Relaxed structures from a DFT study of the 90° Shockley partial in BN (F-43m)

They can include metastable forms and reference structures, such as a clean host or a free molecule. Learned potentials proposed many of the starting structures, and made any amorphous part.

A clean dipole's atoms and cell (144 B and 144 N atoms), relaxed in r2SCAN:
288
Lattice="12.3783 -12.5682 0.0251 14.2455 12.5682 0.0453 0 0 5.1053" pbc="T T T"
N 9.956 -8.621 0.023
B 11.43 -8.096 0.027
N 6.934 -6.552 0.015
N 15.838 -6.553 0.041
N 11.409 -6.516 0.031
B 8.422 -5.999 0.019
B 12.895 -6.009 0.036
B 17.307 -6.034 0.048
N 8.422 -4.393 0.02
N 12.911 -4.435 0.042
B 9.933 -3.877 0.046
B 14.413 -3.939 0.046
B 10.722 2.456 0.046
N 6.395 3.978 0.025
B 7.847 4.512 0.042
B 12.244 4.488 0.049
N 7.86 6.032 0.04
N 12.26 6.032 0.048
B 13.735 6.543 0.048
B 9.327 6.552 0.043
N 9.329 8.079 0.041
N 13.718 8.102 0.046
B 10.776 8.622 0.043
B 15.182 8.618 0.046
B 12.178 10.717 0.043
N 17.319 -4.502 0.052
B 18.793 -3.995 0.057
N 18.818 -2.487 0.058
N 14.482 -2.372 0.051
N 23.128 -2.394 0.067
N 9.974 -2.279 0.074
B 16.006 -1.873 0.052
B 20.25 -1.932 0.064
B 11.566 -1.801 0.075
N 20.274 -0.438 0.069
N 16.161 -0.318 0.053
N 24.473 -0.269 0.067
N 11.803 -0.213 0.086
B 17.829 0.163 0.053
B 22.966 0.24 0.067
B 13.417 0.306 0.06
B 9.253 0.474 0.126
N 18.09 1.74 0.056
N 22.796 1.827 0.065
N 9.255 1.945 0.074
N 13.573 1.855 0.057
B 19.718 2.224 0.06
B 15.119 2.353 0.054
B 24.261 2.369 0.067
N 19.689 3.849 0.059
N 15.176 3.916 0.053
N 10.766 3.979 0.051
B 16.692 4.41 0.054
B 21.19 4.414 0.061
N 16.699 5.99 0.052
B 18.191 6.508 0.053
N 4.419 -0.255 1.239
B 7.198 0.365 1.224
N 10.784 -10.718 1.298
B 12.239 -10.193 1.3
N 12.183 -8.619 1.303
N 16.589 -8.624 1.309
B 9.194 -8.108 1.298
B 13.648 -8.104 1.307
N 9.174 -6.516 1.299
N 13.63 -6.536 1.313
N 18.037 -6.547 1.325
B 6.179 -6.037 1.288
B 10.664 -5.994 1.308
B 15.107 -6.028 1.318
B 19.505 -6.027 1.335
N 15.121 -4.472 1.323
N 19.516 -4.51 1.336
N 6.164 -4.445 1.285
N 10.677 -4.405 1.316
B 16.607 -3.972 1.327
B 20.973 -3.978 1.341
B 7.649 -3.887 1.291
B 12.191 -3.912 1.321
N 20.972 -2.458 1.341
N 3.106 -2.381 1.272
N 16.657 -2.436 1.33
N 7.616 -2.303 1.286
N 12.267 -2.335 1.329
B 18.145 -1.934 1.332
B 22.381 -1.876 1.343
B 4.563 -1.838 1.264
B 9.121 -1.765 1.328
B 13.818 -1.835 1.33
N 18.228 -0.45 1.328
N 14.011 -0.26 1.334
N 22.313 -0.301 1.344
B 15.577 0.237 1.331
B 20.737 0.165 1.344
B 2.922 0.264 1.257
B 25.159 0.263 1.343
B 11.486 0.453 1.345
N 2.811 1.847 1.271
N 15.795 1.805 1.331
N 20.512 1.752 1.339
N 7.142 1.909 1.281
N 11.407 1.915 1.338
B 17.386 2.285 1.332
B 22.01 2.327 1.341
B 4.245 2.385 1.274
B 12.922 2.426 1.334
B 8.554 2.473 1.345
N 17.421 3.873 1.331
N 21.955 3.911 1.34
N 8.579 3.995 1.323
N 12.964 3.957 1.329
B 18.94 4.377 1.333
B 5.659 4.488 1.293
B 10.043 4.505 1.327
B 14.461 4.456 1.329
N 10.061 6.035 1.321
N 14.472 6.014 1.326
N 18.939 5.98 1.332
B 15.957 6.521 1.327
B 11.525 6.556 1.323
N 11.518 8.103 1.321
N 15.936 8.092 1.324
B 12.972 8.628 1.321
B 17.408 8.613 1.323
N 12.93 10.19 1.32
B 14.372 10.717 1.319
N 14.28 12.302 1.317
N 8.924 -0.195 1.367
B 2.336 -1.854 2.548
B 6.813 -1.78 2.545
N 2.232 -0.269 2.541
N 6.55 -0.205 2.466
B 0.731 0.263 2.546
B 5.084 0.285 2.516
N 4.982 1.868 2.544
N 12.995 -10.72 2.575
B 14.443 -10.196 2.576
N 9.956 -8.621 2.575
N 14.394 -8.629 2.583
B 11.43 -8.097 2.58
B 15.85 -8.107 2.587
N 6.934 -6.552 2.568
N 15.838 -6.553 2.594
N 11.409 -6.516 2.585
B 8.422 -5.999 2.574
B 12.895 -6.01 2.591
B 17.307 -6.035 2.601
N 17.319 -4.502 2.605
N 8.423 -4.392 2.572
N 12.911 -4.436 2.598
B 18.793 -3.995 2.61
B 5.4 -3.931 2.559
B 9.932 -3.873 2.584
B 14.413 -3.939 2.601
N 18.818 -2.487 2.61
N 5.345 -2.357 2.553
N 14.483 -2.373 2.606
N 23.128 -2.394 2.62
N 9.973 -2.263 2.586
B 16.006 -1.873 2.607
B 20.25 -1.932 2.617
B 11.559 -1.797 2.586
N 20.274 -0.438 2.622
N 16.162 -0.318 2.608
N 24.472 -0.269 2.62
N 11.779 -0.217 2.595
B 17.829 0.163 2.606
B 22.966 0.24 2.62
B 13.419 0.307 2.61
N 18.09 1.74 2.609
N 22.796 1.827 2.618
N 13.573 1.855 2.609
N 9.245 1.961 2.636
B 19.718 2.224 2.613
B 6.395 2.447 2.557
B 10.697 2.44 2.627
B 15.12 2.353 2.609
B 24.261 2.369 2.62
N 19.689 3.849 2.612
N 15.176 3.916 2.606
N 6.393 3.981 2.564
N 10.765 3.978 2.605
B 16.692 4.409 2.607
B 21.19 4.414 2.614
B 7.847 4.511 2.589
B 12.24 4.486 2.606
N 7.86 6.031 2.589
N 12.26 6.032 2.601
N 16.699 5.989 2.605
B 13.734 6.543 2.601
B 18.19 6.507 2.606
B 9.327 6.552 2.594
N 9.329 8.079 2.593
N 13.718 8.103 2.599
N 18.167 8.092 2.603
B 10.776 8.622 2.596
B 15.183 8.618 2.599
N 15.131 10.187 2.596
B 12.178 10.716 2.595
B 8.885 0.476 2.892
B 7.294 0.457 3.64
B 6.185 -6.032 3.841
N 6.176 -4.428 3.838
B 7.676 -3.863 3.841
N 3.104 -2.381 3.826
N 7.671 -2.225 3.834
B 4.561 -1.84 3.823
N 4.427 -0.255 3.807
B 2.924 0.265 3.819
N 2.812 1.847 3.826
N 7.105 1.983 3.828
B 4.247 2.385 3.826
B 5.661 4.483 3.847
N 10.784 -10.718 3.851
B 12.239 -10.193 3.852
N 12.183 -8.619 3.856
N 16.591 -8.625 3.863
B 9.195 -8.108 3.851
B 13.648 -8.104 3.86
N 18.038 -6.551 3.878
N 9.175 -6.517 3.852
N 13.63 -6.537 3.866
B 10.663 -5.991 3.86
B 15.107 -6.029 3.871
B 19.506 -6.03 3.888
N 15.122 -4.473 3.876
N 19.516 -4.511 3.889
N 10.672 -4.396 3.867
B 16.608 -3.972 3.88
B 20.974 -3.979 3.893
B 12.185 -3.904 3.873
N 20.972 -2.458 3.894
N 16.659 -2.436 3.883
N 12.247 -2.319 3.881
B 18.146 -1.934 3.885
B 22.381 -1.876 3.896
B 13.807 -1.832 3.882
B 9.327 -1.745 3.89
N 18.23 -0.45 3.881
N 13.99 -0.261 3.885
N 22.313 -0.301 3.897
B 15.578 0.24 3.883
B 20.737 0.165 3.896
B 11.197 0.335 3.892
B 25.159 0.262 3.895
N 15.795 1.805 3.884
N 20.512 1.752 3.892
N 11.388 1.889 3.89
B 17.388 2.285 3.884
B 22.01 2.327 3.893
B 12.888 2.396 3.885
B 8.533 2.511 3.868
N 12.956 3.947 3.882
N 17.422 3.874 3.884
N 21.956 3.911 3.892
N 8.581 4.015 3.881
B 18.942 4.378 3.886
B 10.044 4.513 3.877
B 14.456 4.45 3.881
N 10.062 6.039 3.874
N 14.47 6.012 3.879
N 18.941 5.984 3.884
B 15.956 6.519 3.879
B 11.526 6.559 3.875
N 11.518 8.105 3.873
N 15.934 8.091 3.877
B 12.972 8.628 3.874
B 17.407 8.613 3.877
N 12.931 10.19 3.872
B 14.372 10.717 3.871
N 14.28 12.302 3.868
N 9.723 -0.178 3.967
N 6.687 -0.191 5.025
N 12.995 -10.719 5.127
B 14.442 -10.195 5.129
N 14.393 -8.628 5.135
B 15.85 -8.106 5.14
B 5.405 -3.926 5.109
N 5.356 -2.345 5.098
B 2.334 -1.855 5.1
B 6.843 -1.772 5.082
N 2.225 -0.269 5.093
B 0.729 0.263 5.099
B 5.123 0.295 5.066
N 4.989 1.866 5.101
B 6.4 2.44 5.105
N 15.13 10.187 5.148
N 18.17 8.095 5.154
